Relaxed crystal structures

SiO2 (P42/mnm), relaxed in r2SCAN0:
{"group": "P4_2/mnm", "cell": {"a": 4.154, "c": 2.651}, "sites": [["Si", "2a", 0, 0, 0], ["O", "4f", 0.3059, 0.3059, 0]]}

SiO2 (P6/mmm), relaxed in r2SCAN:
{"group": "P6/mmm", "cell": {"a": 5.267, "c": 7.898}, "sites": [["Si", "4h", "1/3", "2/3", 0.2041], ["O", "2c", "1/3", "2/3", 0], ["O", "6i", 0.5, 0, 0.2719]]}

SiO2 (Im-3m), relaxed in r2SCAN:
{"group": "Im-3m", "cell": {"a": 9.884}, "sites": [["Si", "16f", 0.1569, 0.1569, 0.1569], ["O", "8c", 0.25, 0.25, 0.25], ["O", "24h", 0, 0.1889, 0.1889]]}
